Relaxed structures: I4/mmm Ca4Sb2O(001) on Imm2 SrSi6N8(100)

2 cells of Ca4Sb2O(001) on 1 of SrSi6N8(100), with [010] along [001]; the film is strained by +2.7% and −1.0% in the plane and −0.2% along its normal. The learned potential PET-MAD placed the film on the substrate, for up to three pairs of terminations. DFT then relaxed up to 6 Å on each side of the interface, with the rest of the substrate held and the rest of the film rigid, and the same atoms of each slab alone.

The interface (24 Ca, 40 N, 6 O, 12 Sb, 30 Si and 5 Sr atoms), relaxed in r2SCAN+rVV10:
117
Lattice="4.8067 0 0 0 9.2684 0 0 0 56" pbc="T T F"
N 0.351 4.637 6.687
N 3.149 2.546 7.506
Si 4.588 3.321 7.479
Si 4.583 5.946 7.485
N 3.149 6.727 7.506
Si 2.374 3.364 8.782
Si 2.373 5.908 8.781
N 0.699 2.849 8.868
N 0.699 6.42 8.871
Sr 4.745 9.264 9.144
N 3.056 2.812 10.325
N 3.057 6.452 10.328
Si 4.763 3.138 10.474
Si 4.765 6.125 10.476
N 2.616 9.266 10.505
N 0.305 4.631 11.13
Si 2.351 1.507 11.221
Si 2.351 7.758 11.221
N 0.641 1.814 11.378
N 0.641 7.451 11.38
Si 4.715 1.177 12.816
N 3.054 1.702 12.816
Sr 2.403 4.634 12.816
N 3.054 7.567 12.816
Si 4.715 8.091 12.816
N 0.646 1.829 14.247
N 0.646 7.439 14.247
Si 2.349 1.487 14.416
Si 2.349 7.781 14.416
N 0.268 4.634 14.453
N 2.671 0 15.11
Si 4.753 3.147 15.147
Si 4.753 6.121 15.147
N 3.05 2.805 15.316
N 3.05 6.463 15.316
Sr 0 0 16.747
N 0.65 2.933 16.747
Si 2.312 3.457 16.747
Si 2.312 5.812 16.747
N 0.65 6.336 16.747
N 3.05 2.805 18.179
N 3.05 6.463 18.179
Si 4.753 3.147 18.347
Si 4.753 6.121 18.347
N 2.671 0 18.385
N 0.268 4.634 19.041
Si 2.349 1.487 19.079
Si 2.349 7.781 19.079
N 0.646 1.829 19.248
N 0.646 7.439 19.248
Si 4.715 1.177 20.679
N 3.054 1.702 20.679
Sr 2.403 4.634 20.679
N 3.054 7.567 20.679
Si 4.715 8.091 20.679
N 0.645 1.793 22.131
N 0.643 7.424 22.087
Si 2.361 1.488 22.292
Si 2.354 7.73 22.274
N 0.319 4.593 22.418
Si 4.757 6.108 23.034
N 2.635 9.237 22.996
Si 4.766 3.102 23.094
N 3.047 6.405 23.131
N 3.063 2.762 23.223
Sr 0.127 9.2 24.241
Si 2.304 5.832 24.64
N 0.684 6.519 24.571
N 0.677 2.76 24.685
Si 2.316 3.401 24.701
N 3.052 6.495 25.986
N 3.075 2.772 26.107
Si 4.704 6.275 26.14
Si 4.72 3.2 26.24
N 0.357 4.757 26.683
Ca 2.828 0.833 27.66
Ca 2.535 4.879 27.725
Sb 0.475 7.817 28.15
Sb 0.436 2.536 28.703
Ca 2.803 7.437 30.515
Ca 0.372 5.128 30.596
O 2.781 5.114 30.625
Ca 2.802 2.738 30.737
Ca 0.391 0.365 30.771
O 2.795 0.419 30.95
Sb 0.39 2.75 32.867
Sb 0.39 7.384 32.867
Ca 2.793 0.433 33.288
Ca 2.793 5.067 33.288
Ca 0.389 2.75 36.042
Ca 0.389 7.384 36.042
Sb 2.793 0.433 36.462
Sb 2.793 5.067 36.462
Ca 0.389 0.432 38.718
O 0.39 2.75 38.718
Ca 2.793 2.75 38.718
Ca 0.389 5.067 38.718
O 0.39 7.384 38.718
Ca 2.793 7.384 38.718
Sb 2.793 0.432 40.973
Sb 2.793 5.067 40.973
Ca 0.389 2.75 41.394
Ca 0.389 7.384 41.394
Ca 2.793 0.433 44.148
Ca 2.793 5.067 44.148
Sb 0.39 2.75 44.569
Sb 0.39 7.384 44.569
Ca 0.391 0.43 46.834
Ca 2.794 2.748 46.822
Ca 0.391 5.065 46.834
Ca 2.794 7.382 46.822
O 2.792 0.431 46.889
O 2.792 5.065 46.889
Sb 0.386 2.75 49.106
Sb 0.386 7.384 49.106
Ca 2.792 0.432 49.342
Ca 2.792 5.066 49.342

The strained slab of I4/mmm Ca4Sb2O(001) alone (24 Ca, 6 O and 12 Sb atoms), relaxed in r2SCAN+rVV10:
42
Lattice="4.8067 0 0 0 9.2684 0 0 0 34.56" pbc="T T F"
Ca 2.827 0.412 6.652
Ca 2.825 5.045 6.653
Sb 0.419 2.73 6.888
Sb 0.42 7.363 6.886
O 2.828 0.41 9.099
O 2.824 5.044 9.101
Ca 0.425 0.408 9.159
Ca 2.833 2.726 9.171
Ca 0.425 5.045 9.16
Ca 2.827 7.362 9.17
Sb 0.424 2.729 11.433
Sb 0.424 7.363 11.433
Ca 2.827 0.412 11.853
Ca 2.827 5.046 11.853
Ca 0.424 2.729 14.608
Ca 0.424 7.364 14.608
Sb 2.827 0.412 15.028
Sb 2.827 5.046 15.028
Ca 0.424 0.412 17.284
O 0.424 2.729 17.284
Ca 2.827 2.729 17.284
Ca 0.424 5.046 17.284
O 0.424 7.363 17.284
Ca 2.827 7.363 17.284
Sb 2.827 0.412 19.539
Sb 2.827 5.046 19.539
Ca 0.423 2.729 19.96
Ca 0.423 7.363 19.96
Ca 2.827 0.412 22.714
Ca 2.827 5.046 22.714
Sb 0.424 2.729 23.135
Sb 0.424 7.363 23.135
Ca 0.425 0.41 25.4
Ca 2.829 2.728 25.388
Ca 0.425 5.044 25.4
Ca 2.829 7.362 25.388
O 2.827 0.41 25.455
O 2.827 5.044 25.455
Sb 0.42 2.729 27.672
Sb 0.42 7.363 27.672
Ca 2.826 0.411 27.907
Ca 2.826 5.045 27.907
